Relaxed structures from a DFT study of the reaction O-Ru(EtCp)* + N2H4 → O-Ru(NHNH2)* + EtCpH (co-reactant's ligand exchange; following O-H* + Ru(EtCp)(dmpd) → O-Ru(EtCp)* + Hdmpd; the grafted Ru is bonded to one O and one OH of the surface; dmpd = 2,4-dimethylpentadienyl) on α-cristobalite SiO2(101) with 4.9 single silanols per nm²

They can include metastable forms and reference structures, such as a clean host or a free molecule. Learned potentials proposed many of the starting structures, and made any amorphous part.

A slab (H18N2O64RuSi32, net moment 2 μB), relaxed in r2SCAN+rVV10 with the first 40 atoms held:
117
Lattice="12.8567 0 0 -2.0524 12.6918 0 0 0 27.5" pbc="T T F"
H 7.08 2.814 6
H 3.353 5.987 6
H -0.375 9.16 6
H 8.755 12.333 6
H 1.73 0.184 6.474
H 10.859 3.357 6.474
H 7.132 6.53 6.474
H 3.405 9.703 6.474
O 5.86 1.102 7.332
O 2.133 4.275 7.332
O 11.262 7.448 7.332
O 7.535 10.621 7.332
Si 6.589 2.542 7.355
Si 2.862 5.715 7.355
Si -0.866 8.888 7.355
Si 8.264 12.061 7.355
Si 2.254 0.295 7.843
O 9.267 0.518 7.773
Si 11.383 3.467 7.843
O 5.539 3.691 7.773
Si 7.656 6.64 7.843
O 1.812 6.864 7.773
Si 3.929 9.813 7.843
O 10.941 10.037 7.773
O 0 2.816 7.898
O 9.129 5.989 7.898
O 5.402 9.162 7.898
O 1.675 12.335 7.898
Si 5.232 0.017 8.345
O 2.383 1.84 8.29
Si 1.505 3.19 8.345
O 11.512 5.013 8.29
Si 10.634 6.363 8.345
O 7.785 8.186 8.29
Si 6.907 9.536 8.345
O 4.058 11.358 8.29
O 7.806 2.577 8.414
O 4.078 5.75 8.414
O 0.351 8.923 8.414
O 9.481 12.096 8.414
Si 9.107 1.723 8.847
O 10.407 2.678 8.864
Si 5.376 4.887 8.852
O 6.677 5.847 8.864
Si 1.652 8.065 8.858
O 2.955 9.018 8.862
Si 10.779 11.238 8.854
O -0.777 12.194 8.862
O 5.283 0.685 9.804
O 1.532 3.831 9.826
O 10.664 7.007 9.823
O 6.87 10.17 9.837
O 5.181 4.276 10.335
O 8.932 1.154 10.352
O 1.482 7.491 10.361
O 10.565 10.674 10.352
O 1.741 11.692 11.139
Si 4.557 0.417 11.214
O 0.043 2.206 11.246
O 9.137 5.401 11.226
Si 0.865 3.602 11.271
Si 9.972 6.789 11.256
Si 6.246 9.959 11.309
O 5.458 8.548 11.35
O 3.536 1.631 11.512
O -0.127 4.835 11.599
O 8.984 8.023 11.578
O 5.241 11.172 11.695
Si 9.411 1.421 11.874
Si 5.633 4.491 11.875
Si 1.916 7.758 11.903
Si 11.073 10.893 11.878
O 7.119 3.913 12.138
O -0.316 10.29 12.087
O 10.858 0.791 12.177
O 9.532 2.992 12.216
O 5.727 6.064 12.205
O 3.372 7.135 12.23
O -1.681 12.464 12.242
O 5.718 0.474 12.349
O 2.02 9.319 12.25
Si 12.415 1.153 12.386
O 2.013 3.586 12.412
Si 8.654 4.341 12.357
O 11.117 6.771 12.4
Si 4.937 7.451 12.432
O 7.444 10.006 12.393
Si 1.223 10.737 12.372
Si 3.327 2.685 12.725
Si -0.391 5.945 12.748
Si 8.756 9.129 12.74
Si 5.012 12.384 12.731
O 8.329 0.685 12.834
O 4.596 3.691 12.827
O 0.847 6.982 12.854
O 10.03 10.115 12.85
O 1.491 11.516 13.736
O 8.878 5.012 13.828
O -0.188 1.824 13.851
O 5.229 7.983 13.942
H 3.269 0.923 14.11
O 3.016 1.864 14.093
O 8.39 8.38 14.143
H 0.722 1.756 14.177
H 9.783 4.968 14.166
O -0.709 5.211 14.169
H 6.162 8.111 14.169
H -0.353 4.324 14.294
H 8.756 7.5 14.285
O 4.777 11.802 14.267
Ru 2.98 10.73 14.935
H 5.322 12.179 14.964
H 2.136 8.222 15.399
H 4.236 8.69 15.705
N 2.317 9.083 15.911
N 3.671 9.378 16.206
H 1.722 9.174 16.726

A slab (H18N2O64RuSi32), relaxed in r2SCAN+rVV10 with the first 40 atoms held:
117
Lattice="12.8567 0 0 -2.0524 12.6918 0 0 0 27.5" pbc="T T F"
H 7.08 2.814 6
H 3.353 5.987 6
H -0.375 9.16 6
H 8.755 12.333 6
H 1.73 0.184 6.474
H 10.859 3.357 6.474
H 7.132 6.53 6.474
H 3.405 9.703 6.474
O 5.86 1.102 7.332
O 2.133 4.275 7.332
O 11.262 7.448 7.332
O 7.535 10.621 7.332
Si 6.589 2.542 7.355
Si 2.862 5.715 7.355
Si -0.866 8.888 7.355
Si 8.264 12.061 7.355
Si 2.254 0.295 7.843
O 9.267 0.518 7.773
Si 11.383 3.467 7.843
O 5.539 3.691 7.773
Si 7.656 6.64 7.843
O 1.812 6.864 7.773
Si 3.929 9.813 7.843
O 10.941 10.037 7.773
O 0 2.816 7.898
O 9.129 5.989 7.898
O 5.402 9.162 7.898
O 1.675 12.335 7.898
Si 5.232 0.017 8.345
O 2.383 1.84 8.29
Si 1.505 3.19 8.345
O 11.512 5.013 8.29
Si 10.634 6.363 8.345
O 7.785 8.186 8.29
Si 6.907 9.536 8.345
O 4.058 11.358 8.29
O 7.806 2.577 8.414
O 4.078 5.75 8.414
O 0.351 8.923 8.414
O 9.481 12.096 8.414
Si 9.111 1.724 8.839
Si 1.643 8.063 8.841
O 10.407 2.683 8.86
Si 5.379 4.892 8.855
O 6.677 5.853 8.863
O 2.954 9.011 8.869
Si 10.78 11.237 8.854
O -0.775 12.193 8.862
O 5.276 0.616 9.844
O 1.545 3.838 9.821
O 10.675 7.026 9.812
O 6.868 10.145 9.85
O 8.963 1.134 10.329
O 1.381 7.442 10.306
O 5.214 4.327 10.361
O 10.578 10.664 10.351
O 0.162 2.123 11.227
O 9.166 5.398 11.193
Si 9.996 6.785 11.247
Si 4.623 0.39 11.304
Si 0.898 3.563 11.267
Si 6.281 9.977 11.347
O 1.736 11.699 11.303
O 5.472 8.569 11.426
O 3.628 1.633 11.599
O -0.159 4.733 11.612
O 9.002 8.002 11.594
O 5.317 11.208 11.746
Si 9.476 1.421 11.834
Si 1.925 7.6 11.814
Si 5.703 4.524 11.894
O 3.397 6.937 11.91
Si -1.743 10.838 11.873
O -0.281 10.188 12.041
O 10.924 0.768 12.116
O 9.622 2.999 12.139
O 7.179 3.919 12.136
O 2.124 9.196 12.121
Si 8.727 4.327 12.331
O 5.808 6.095 12.284
O -1.612 12.401 12.267
O 5.768 0.421 12.449
Si 12.481 1.096 12.368
O 2.062 3.605 12.392
O 11.152 6.746 12.377
Si 4.87 7.401 12.361
O 7.493 9.987 12.416
Si 1.241 10.607 12.412
Si 3.387 2.745 12.748
Si -0.393 5.875 12.737
O 8.389 0.752 12.805
O 4.655 3.745 12.85
O 0.892 6.857 12.803
Si 8.795 9.099 12.769
Si 5.106 12.387 12.848
O 10.078 10.077 12.855
O -0.153 1.784 13.83
O 8.98 4.976 13.804
O 4.774 7.927 13.931
O 1.635 10.953 13.901
Ru 3.119 9.439 14.008
H 9.897 4.954 14.115
H 0.75 1.737 14.173
O 3.039 2.017 14.165
O -0.752 5.174 14.164
O 8.467 8.368 14.182
H -0.355 4.315 14.345
H 8.776 7.464 14.3
H 5.579 8.342 14.269
H 3.507 1.199 14.363
O 5.083 11.919 14.404
H 5.846 12.247 14.888
N 3.553 9.644 15.75
H 2.446 11.207 16.085
H 4.158 9.014 16.285
N 2.947 10.515 16.633
H 3.613 10.942 17.269

A slab (H18N2O64RuSi32), relaxed in r2SCAN+rVV10 with the first 40 atoms held:
117
Lattice="12.8567 0 0 -2.0524 12.6918 0 0 0 27.5" pbc="T T F"
H 7.08 2.814 6
H 3.353 5.987 6
H -0.375 9.16 6
H 8.755 12.333 6
H 1.73 0.184 6.474
H 10.859 3.357 6.474
H 7.132 6.53 6.474
H 3.405 9.703 6.474
O 5.86 1.102 7.332
O 2.133 4.275 7.332
O 11.262 7.448 7.332
O 7.535 10.621 7.332
Si 6.589 2.542 7.355
Si 2.862 5.715 7.355
Si -0.866 8.888 7.355
Si 8.264 12.061 7.355
Si 2.254 0.295 7.843
O 9.267 0.518 7.773
Si 11.383 3.467 7.843
O 5.539 3.691 7.773
Si 7.656 6.64 7.843
O 1.812 6.864 7.773
Si 3.929 9.813 7.843
O 10.941 10.037 7.773
O 0 2.816 7.898
O 9.129 5.989 7.898
O 5.402 9.162 7.898
O 1.675 12.335 7.898
Si 5.232 0.017 8.345
O 2.383 1.84 8.29
Si 1.505 3.19 8.345
O 11.512 5.013 8.29
Si 10.634 6.363 8.345
O 7.785 8.186 8.29
Si 6.907 9.536 8.345
O 4.058 11.358 8.29
O 7.806 2.577 8.414
O 4.078 5.75 8.414
O 0.351 8.923 8.414
O 9.481 12.096 8.414
Si 9.11 1.722 8.846
Si 1.644 8.064 8.837
O 10.408 2.681 8.86
Si 5.379 4.894 8.853
O 6.677 5.853 8.862
O 2.954 9.011 8.87
Si 10.78 11.237 8.856
O -0.774 12.192 8.863
O 5.25 0.608 9.847
O 1.549 3.844 9.817
O 10.678 7.029 9.81
O 6.881 10.143 9.845
O 8.957 1.15 10.343
O 1.378 7.445 10.304
O 5.212 4.338 10.363
O 10.591 10.667 10.357
O 0.177 2.118 11.219
O 9.175 5.402 11.195
Si 10.001 6.791 11.248
Si 4.636 0.41 11.327
Si 0.9 3.564 11.261
Si 6.283 9.999 11.338
O 5.455 8.598 11.434
O 1.76 11.709 11.393
O 3.633 1.648 11.622
O -0.167 4.729 11.6
O 9.008 8.009 11.592
O 5.328 11.246 11.689
Si 1.92 7.587 11.809
Si 9.474 1.428 11.853
Si 5.709 4.541 11.892
O 3.399 6.944 11.915
Si -1.745 10.844 11.885
O 10.93 0.781 12.103
O 7.181 3.934 12.13
O -0.278 10.199 12.07
O 9.622 3.008 12.159
O 2.117 9.172 12.165
Si 8.729 4.338 12.337
O 5.819 6.117 12.279
O -1.614 12.405 12.283
O 5.808 0.476 12.433
Si 12.483 1.105 12.367
O 2.06 3.622 12.388
O 11.163 6.753 12.374
Si 4.873 7.415 12.355
O 7.491 9.996 12.406
Si 1.245 10.586 12.45
Si -0.395 5.862 12.735
O 8.405 0.756 12.837
Si 3.389 2.775 12.756
O 0.9 6.837 12.805
Si 8.787 9.104 12.767
Si 5.13 12.394 12.839
O 4.657 3.777 12.851
O 10.076 10.076 12.86
O -0.153 1.813 13.82
O 8.963 5.007 13.805
O 4.753 7.935 13.933
O 1.636 10.859 13.969
H 9.867 4.957 14.146
Ru 3.059 9.373 14.123
H 0.74 1.749 14.183
O 3.036 2.085 14.189
O -0.753 5.155 14.156
O 8.443 8.36 14.169
H -0.39 4.276 14.315
H 8.769 7.462 14.29
H 5.579 8.226 14.342
O 5.085 11.817 14.337
H 4.481 11.036 14.431
H 3.603 1.369 14.491
N 3.569 9.643 15.878
H 2.279 11.056 16.249
H 4.305 9.134 16.368
N 2.982 10.536 16.767
H 3.672 11.174 17.155

A slab (H18N2O64RuSi32, net moment 2 μB), relaxed in r2SCAN+rVV10 with the first 40 atoms held:
117
Lattice="12.8567 0 0 -2.0524 12.6918 0 0 0 27.5" pbc="T T F"
H 7.08 2.814 6
H 3.353 5.987 6
H -0.375 9.16 6
H 8.755 12.333 6
H 1.73 0.184 6.474
H 10.859 3.357 6.474
H 7.132 6.53 6.474
H 3.405 9.703 6.474
O 5.86 1.102 7.332
O 2.133 4.275 7.332
O 11.262 7.448 7.332
O 7.535 10.621 7.332
Si 6.589 2.542 7.355
Si 2.862 5.715 7.355
Si -0.866 8.888 7.355
Si 8.264 12.061 7.355
Si 2.254 0.295 7.843
O 9.267 0.518 7.773
Si 11.383 3.467 7.843
O 5.539 3.691 7.773
Si 7.656 6.64 7.843
O 1.812 6.864 7.773
Si 3.929 9.813 7.843
O 10.941 10.037 7.773
O 0 2.816 7.898
O 9.129 5.989 7.898
O 5.402 9.162 7.898
O 1.675 12.335 7.898
Si 5.232 0.017 8.345
O 2.383 1.84 8.29
Si 1.505 3.19 8.345
O 11.512 5.013 8.29
Si 10.634 6.363 8.345
O 7.785 8.186 8.29
Si 6.907 9.536 8.345
O 4.058 11.358 8.29
O 7.806 2.577 8.414
O 4.078 5.75 8.414
O 0.351 8.923 8.414
O 9.481 12.096 8.414
Si 9.111 1.723 8.845
Si 1.642 8.063 8.835
O 10.408 2.682 8.859
Si 5.379 4.894 8.854
O 6.678 5.853 8.862
O 2.953 9.01 8.871
Si 10.78 11.237 8.857
O -0.773 12.191 8.862
O 1.55 3.841 9.818
O 10.681 7.027 9.81
O 6.882 10.149 9.844
O 5.255 0.6 9.852
O 8.955 1.148 10.338
O 1.368 7.424 10.292
O 5.21 4.351 10.369
O 10.589 10.671 10.359
O 0.177 2.104 11.212
O 9.177 5.396 11.19
Si 10.005 6.783 11.247
Si 4.639 0.395 11.332
Si 0.899 3.55 11.259
Si 6.284 9.988 11.335
O 5.455 8.583 11.398
O 1.756 11.697 11.384
O 3.64 1.636 11.629
O -0.173 4.71 11.601
O 9.012 8 11.592
O 5.327 11.224 11.714
Si 9.467 1.426 11.849
Si 1.905 7.569 11.797
Si 5.705 4.544 11.9
O 3.393 6.943 11.906
Si 11.102 10.843 11.89
O 10.923 0.778 12.1
O 7.179 3.942 12.133
O 2.087 9.151 12.145
O -0.289 10.199 12.078
O 9.617 3.005 12.159
Si 8.729 4.337 12.336
O 5.807 6.118 12.308
Si 4.866 7.42 12.336
O -1.624 12.402 12.295
Si 12.475 1.103 12.366
O 2.06 3.608 12.385
O 11.167 6.742 12.373
O 7.483 9.968 12.411
Si 1.242 10.57 12.435
O 5.798 0.441 12.454
Si -0.399 5.842 12.736
O 8.391 0.757 12.823
Si 3.389 2.766 12.76
O 0.902 6.81 12.803
Si 8.787 9.088 12.773
O 4.655 3.771 12.853
O 10.066 10.072 12.861
Si 5.131 12.378 12.858
O -0.165 1.825 13.813
O 8.965 5.011 13.801
O 4.725 8.003 13.897
O 1.645 10.845 13.958
H 9.866 4.951 14.149
Ru 3.047 9.389 14.114
H 0.721 1.748 14.191
O 3.033 2.084 14.195
O -0.758 5.135 14.156
O 8.453 8.341 14.174
H -0.409 4.25 14.311
H 8.778 7.442 14.292
H 5.541 8.214 14.371
O 5.145 11.85 14.372
H 3.614 1.39 14.521
H 4.596 11.066 14.597
N 3.659 9.833 15.853
H 2.246 11.139 16.23
H 4.279 9.253 16.411
N 3.099 10.83 16.687
H 3.729 11.631 16.715

A slab (H18N2O64RuSi32), relaxed in r2SCAN+rVV10 with the first 40 atoms held:
117
Lattice="12.8567 0 0 -2.0524 12.6918 0 0 0 27.5" pbc="T T F"
H 7.08 2.814 6
H 3.353 5.987 6
H -0.375 9.16 6
H 8.755 12.333 6
H 1.73 0.184 6.474
H 10.859 3.357 6.474
H 7.132 6.53 6.474
H 3.405 9.703 6.474
O 5.86 1.102 7.332
O 2.133 4.275 7.332
O 11.262 7.448 7.332
O 7.535 10.621 7.332
Si 6.589 2.542 7.355
Si 2.862 5.715 7.355
Si -0.866 8.888 7.355
Si 8.264 12.061 7.355
Si 2.254 0.295 7.843
O 9.267 0.518 7.773
Si 11.383 3.467 7.843
O 5.539 3.691 7.773
Si 7.656 6.64 7.843
O 1.812 6.864 7.773
Si 3.929 9.813 7.843
O 10.941 10.037 7.773
O 0 2.816 7.898
O 9.129 5.989 7.898
O 5.402 9.162 7.898
O 1.675 12.335 7.898
Si 5.232 0.017 8.345
O 2.383 1.84 8.29
Si 1.505 3.19 8.345
O 11.512 5.013 8.29
Si 10.634 6.363 8.345
O 7.785 8.186 8.29
Si 6.907 9.536 8.345
O 4.058 11.358 8.29
O 7.806 2.577 8.414
O 4.078 5.75 8.414
O 0.351 8.923 8.414
O 9.481 12.096 8.414
Si 9.11 1.723 8.847
Si 1.644 8.065 8.838
O 10.408 2.681 8.86
Si 5.379 4.893 8.853
O 6.677 5.853 8.863
O 2.955 9.011 8.87
Si 10.779 11.237 8.854
O -0.774 12.191 8.863
O 5.254 0.611 9.845
O 1.552 3.842 9.818
O 10.684 7.027 9.811
O 6.877 10.137 9.849
O 8.961 1.152 10.344
O 1.384 7.454 10.309
O 5.209 4.333 10.361
O 10.575 10.666 10.351
O 0.184 2.115 11.222
O 9.184 5.39 11.187
Si 10.006 6.781 11.246
Si 4.64 0.404 11.324
Si 0.908 3.56 11.264
Si 6.286 9.988 11.345
O 5.457 8.587 11.446
O 1.763 11.704 11.378
O 3.634 1.64 11.622
O -0.153 4.729 11.607
O 9.008 7.995 11.589
O 5.324 11.227 11.706
Si 1.93 7.596 11.814
Si 9.479 1.422 11.856
Si 5.712 4.529 11.889
O 3.402 6.937 11.917
Si -1.747 10.834 11.873
O -0.279 10.182 12.027
O 10.937 0.777 12.103
O 7.186 3.923 12.118
O 9.627 3.001 12.173
O 2.138 9.19 12.156
Si 8.731 4.331 12.331
O 5.822 6.103 12.281
O -1.609 12.394 12.277
O 5.812 0.467 12.43
Si 12.491 1.096 12.365
O 2.069 3.617 12.391
O 11.164 6.745 12.375
Si 4.877 7.4 12.365
O 7.498 9.982 12.409
Si 1.229 10.595 12.443
Si -0.386 5.867 12.736
O 8.411 0.743 12.835
Si 3.395 2.764 12.759
O 0.899 6.856 12.807
Si 8.796 9.089 12.768
Si 5.131 12.386 12.849
O 4.665 3.763 12.852
O 10.082 10.065 12.856
O -0.141 1.8 13.821
O 8.953 5.018 13.794
O 4.754 7.915 13.941
O 1.568 10.876 13.963
H 9.853 4.965 14.146
Ru 3.081 9.406 14.062
H 0.758 1.742 14.174
O 3.041 2.072 14.191
O -0.728 5.16 14.163
H 8.73 7.409 14.241
O 8.478 8.337 14.171
H -0.385 4.269 14.302
H 5.561 8.288 14.322
O 5.082 11.817 14.348
H 4.449 11.051 14.443
H 3.597 1.342 14.482
N 3.149 9.342 15.868
H 1.896 10.796 16.181
H 3.61 8.606 16.409
N 2.483 10.178 16.735
H 1.946 9.67 17.429

A slab (H18N2O64RuSi32, net moment 2 μB), relaxed in r2SCAN+rVV10 with the first 40 atoms held:
117
Lattice="12.8567 0 0 -2.0524 12.6918 0 0 0 27.5" pbc="T T F"
H 7.08 2.814 6
H 3.353 5.987 6
H -0.375 9.16 6
H 8.755 12.333 6
H 1.73 0.184 6.474
H 10.859 3.357 6.474
H 7.132 6.53 6.474
H 3.405 9.703 6.474
O 5.86 1.102 7.332
O 2.133 4.275 7.332
O 11.262 7.448 7.332
O 7.535 10.621 7.332
Si 6.589 2.542 7.355
Si 2.862 5.715 7.355
Si -0.866 8.888 7.355
Si 8.264 12.061 7.355
Si 2.254 0.295 7.843
O 9.267 0.518 7.773
Si 11.383 3.467 7.843
O 5.539 3.691 7.773
Si 7.656 6.64 7.843
O 1.812 6.864 7.773
Si 3.929 9.813 7.843
O 10.941 10.037 7.773
O 0 2.816 7.898
O 9.129 5.989 7.898
O 5.402 9.162 7.898
O 1.675 12.335 7.898
Si 5.232 0.017 8.345
O 2.383 1.84 8.29
Si 1.505 3.19 8.345
O 11.512 5.013 8.29
Si 10.634 6.363 8.345
O 7.785 8.186 8.29
Si 6.907 9.536 8.345
O 4.058 11.358 8.29
O 7.806 2.577 8.414
O 4.078 5.75 8.414
O 0.351 8.923 8.414
O 9.481 12.096 8.414
Si 9.111 1.723 8.844
Si 1.643 8.062 8.835
O 10.408 2.682 8.859
Si 5.379 4.895 8.854
O 6.678 5.853 8.862
O 2.952 9.01 8.871
Si 10.779 11.237 8.857
O -0.773 12.191 8.862
O 1.549 3.838 9.819
O 10.684 7.026 9.811
O 6.881 10.154 9.843
O 5.256 0.594 9.856
O 8.957 1.147 10.336
O 1.371 7.416 10.29
O 5.209 4.351 10.368
O 10.582 10.67 10.357
O 0.176 2.099 11.212
O 9.183 5.387 11.184
Si 10.007 6.776 11.245
Si 4.637 0.387 11.336
Si 0.898 3.545 11.26
Si 6.281 9.982 11.333
O 5.454 8.576 11.378
O 1.741 11.696 11.377
O 3.646 1.635 11.634
O -0.173 4.705 11.603
O 9.01 7.989 11.59
O 5.322 11.21 11.73
Si 9.463 1.421 11.849
Si 1.905 7.57 11.795
Si 5.705 4.545 11.898
O 3.392 6.944 11.916
Si 11.094 10.838 11.888
O 10.919 0.774 12.102
O 7.178 3.941 12.128
O 2.083 9.154 12.131
O -0.298 10.189 12.071
O 9.615 2.999 12.165
Si 8.729 4.333 12.333
O 5.808 6.119 12.306
Si 4.87 7.422 12.33
O -1.629 12.396 12.298
Si 12.472 1.098 12.367
O 2.059 3.602 12.385
O 11.166 6.736 12.374
O 7.478 9.952 12.412
Si 1.232 10.567 12.427
O 5.786 0.416 12.468
Si -0.397 5.839 12.736
O 8.381 0.752 12.813
Si 3.392 2.766 12.761
O 0.901 6.811 12.801
Si 8.784 9.076 12.772
O 4.655 3.774 12.853
O 10.059 10.065 12.859
Si 5.127 12.365 12.875
O -0.167 1.822 13.813
O 8.962 5.017 13.795
O 4.747 8.024 13.886
O 1.629 10.843 13.95
H 9.861 4.953 14.148
Ru 3.055 9.399 14.107
H 0.72 1.742 14.19
O 3.039 2.091 14.201
O -0.749 5.133 14.159
O 8.458 8.323 14.173
H -0.411 4.242 14.303
H 8.754 7.411 14.268
H 5.571 8.255 14.339
O 5.181 11.874 14.396
H 3.642 1.427 14.546
H 4.622 11.152 14.745
N 3.625 9.833 15.865
H 2.419 11.35 16.128
H 4.191 9.213 16.439
N 2.932 10.714 16.73
H 2.23 10.192 17.253

A slab (H18N2O64RuSi32, net moment 2 μB), relaxed in r2SCAN+rVV10 with the first 40 atoms held:
117
Lattice="12.8567 0 0 -2.0524 12.6918 0 0 0 27.5" pbc="T T F"
H 7.08 2.814 6
H 3.353 5.987 6
H -0.375 9.16 6
H 8.755 12.333 6
H 1.73 0.184 6.474
H 10.859 3.357 6.474
H 7.132 6.53 6.474
H 3.405 9.703 6.474
O 5.86 1.102 7.332
O 2.133 4.275 7.332
O 11.262 7.448 7.332
O 7.535 10.621 7.332
Si 6.589 2.542 7.355
Si 2.862 5.715 7.355
Si -0.866 8.888 7.355
Si 8.264 12.061 7.355
Si 2.254 0.295 7.843
O 9.267 0.518 7.773
Si 11.383 3.467 7.843
O 5.539 3.691 7.773
Si 7.656 6.64 7.843
O 1.812 6.864 7.773
Si 3.929 9.813 7.843
O 10.941 10.037 7.773
O 0 2.816 7.898
O 9.129 5.989 7.898
O 5.402 9.162 7.898
O 1.675 12.335 7.898
Si 5.232 0.017 8.345
O 2.383 1.84 8.29
Si 1.505 3.19 8.345
O 11.512 5.013 8.29
Si 10.634 6.363 8.345
O 7.785 8.186 8.29
Si 6.907 9.536 8.345
O 4.058 11.358 8.29
O 7.806 2.577 8.414
O 4.078 5.75 8.414
O 0.351 8.923 8.414
O 9.481 12.096 8.414
Si 9.111 1.723 8.844
Si 1.642 8.062 8.835
O 10.408 2.682 8.859
Si 5.379 4.895 8.854
O 6.678 5.853 8.862
O 2.952 9.01 8.871
Si 10.779 11.237 8.857
O -0.773 12.19 8.863
O 1.549 3.838 9.82
O 10.685 7.026 9.811
O 6.882 10.153 9.844
O 5.257 0.593 9.856
O 8.956 1.147 10.335
O 1.37 7.416 10.29
O 5.208 4.352 10.368
O 10.58 10.671 10.357
O 0.176 2.096 11.211
O 9.183 5.384 11.182
Si 10.007 6.774 11.245
Si 4.638 0.384 11.336
Si 0.899 3.542 11.26
Si 6.28 9.98 11.332
O 5.451 8.574 11.371
O 1.742 11.692 11.374
O 3.646 1.631 11.635
O -0.174 4.701 11.603
O 9.009 7.986 11.589
O 5.323 11.207 11.732
Si 9.461 1.42 11.849
Si 1.902 7.566 11.795
Si 5.704 4.545 11.899
O 3.39 6.943 11.918
Si 11.091 10.837 11.889
O 10.918 0.773 12.1
O 7.177 3.942 12.128
O 2.078 9.15 12.137
O -0.301 10.189 12.071
O 9.613 2.998 12.167
Si 8.728 4.333 12.333
O 5.806 6.119 12.308
Si 4.868 7.422 12.328
O -1.631 12.394 12.301
Si 12.47 1.097 12.366
O 2.059 3.598 12.386
O 11.166 6.732 12.374
O 7.474 9.943 12.415
Si 1.229 10.566 12.426
O 5.786 0.411 12.47
Si -0.398 5.834 12.737
O 8.38 0.749 12.812
Si 3.393 2.763 12.762
O 0.9 6.807 12.802
Si 8.783 9.071 12.772
O 4.655 3.773 12.853
O 10.057 10.063 12.858
Si 5.127 12.362 12.879
O -0.169 1.824 13.812
O 8.962 5.019 13.793
O 4.747 8.031 13.882
O 1.626 10.846 13.948
H 9.86 4.953 14.148
Ru 3.056 9.406 14.102
H 0.716 1.744 14.19
O 3.041 2.088 14.201
O -0.751 5.128 14.159
O 8.463 8.316 14.173
H -0.418 4.234 14.299
H 8.756 7.403 14.264
H 5.572 8.259 14.334
O 5.183 11.872 14.399
H 3.643 1.422 14.544
H 4.623 11.156 14.763
N 3.65 9.876 15.844
H 2.389 11.349 16.102
H 4.255 9.292 16.415
N 2.962 10.766 16.705
H 2.314 10.238 17.289

A slab (H18N2O64RuSi32), relaxed in r2SCAN+rVV10 with the first 40 atoms held:
117
Lattice="12.8567 0 0 -2.0524 12.6918 0 0 0 27.5" pbc="T T F"
H 7.08 2.814 6
H 3.353 5.987 6
H -0.375 9.16 6
H 8.755 12.333 6
H 1.73 0.184 6.474
H 10.859 3.357 6.474
H 7.132 6.53 6.474
H 3.405 9.703 6.474
O 5.86 1.102 7.332
O 2.133 4.275 7.332
O 11.262 7.448 7.332
O 7.535 10.621 7.332
Si 6.589 2.542 7.355
Si 2.862 5.715 7.355
Si -0.866 8.888 7.355
Si 8.264 12.061 7.355
Si 2.254 0.294 7.843
O 9.266 0.518 7.774
Si 11.383 3.467 7.843
O 5.539 3.691 7.774
Si 7.656 6.64 7.843
O 1.812 6.864 7.774
Si 3.929 9.813 7.843
O 10.942 10.037 7.774
O 0 2.816 7.898
O 9.129 5.989 7.898
O 5.402 9.162 7.898
O 1.675 12.335 7.898
Si 5.232 0.017 8.345
O 2.383 1.84 8.29
Si 1.505 3.19 8.345
O 11.512 5.013 8.29
Si 10.634 6.363 8.345
O 7.785 8.186 8.29
Si 6.907 9.536 8.345
O 4.058 11.358 8.29
O 7.806 2.577 8.414
O 4.078 5.75 8.414
O 0.351 8.923 8.414
O 9.48 12.096 8.414
Si 9.102 1.719 8.848
O 10.407 2.671 8.867
Si 5.378 4.892 8.853
O 6.681 5.848 8.865
Si 1.65 8.066 8.858
O 2.957 9.015 8.861
Si 10.784 11.237 8.861
O -0.781 12.204 8.86
O 5.236 0.724 9.782
O 1.538 3.793 9.846
O 10.661 6.991 9.829
O 6.894 10.183 9.831
O 8.881 1.138 10.342
O 5.2 4.321 10.357
O 1.455 7.499 10.356
O 10.629 10.665 10.365
O 1.694 11.665 11.069
Si 4.501 0.384 11.169
O 0.019 2.19 11.279
Si 0.872 3.567 11.295
O 9.206 5.339 11.263
Si 10.004 6.751 11.276
O 5.535 8.477 11.274
Si 6.296 9.901 11.301
O 3.527 1.617 11.554
O -0.098 4.814 11.624
O 8.995 7.96 11.617
O 5.254 11.059 11.751
Si 9.38 1.347 11.865
Si 5.67 4.524 11.892
Si 1.94 7.755 11.887
Si -1.725 10.867 11.902
O 10.834 0.7 12.085
O 3.404 7.099 12.112
O 5.727 0.375 12.238
O 9.52 2.907 12.245
O 7.14 3.91 12.159
O 2.085 9.309 12.242
O -0.258 10.293 12.178
O 5.772 6.076 12.304
O -1.677 12.443 12.274
Si 12.371 1.102 12.372
O 2.016 3.529 12.449
Si 8.691 4.286 12.385
O 11.161 6.762 12.405
Si 4.943 7.461 12.399
O 7.486 9.959 12.388
Si 1.304 10.741 12.399
Si 3.375 2.698 12.743
Si 5.002 12.294 12.746
O 8.312 0.598 12.838
O 4.614 3.732 12.84
Si -0.348 5.94 12.761
O 0.895 6.963 12.848
Si 8.798 9.093 12.76
O 10.076 10.072 12.844
O 1.72 11.523 13.692
O 12.539 1.771 13.855
O 8.921 4.923 13.869
O 5.114 8.133 13.87
O 3.184 1.847 14.139
H 9.84 4.931 14.171
O -0.687 5.208 14.181
H 6.017 8.217 14.199
O 8.437 8.396 14.187
Ru 4.88 0.53 14.331
H -0.302 4.338 14.324
H 4.147 10.958 14.349
O 4.573 11.827 14.285
H 0.383 1.388 14.391
H 8.853 7.554 14.391
H 3.312 2.121 15.086
H 5.653 2.967 15.353
N 5.748 1.966 15.507
H 6.648 1.761 15.931
N 4.613 1.383 16.144
H 4.912 0.912 16.995
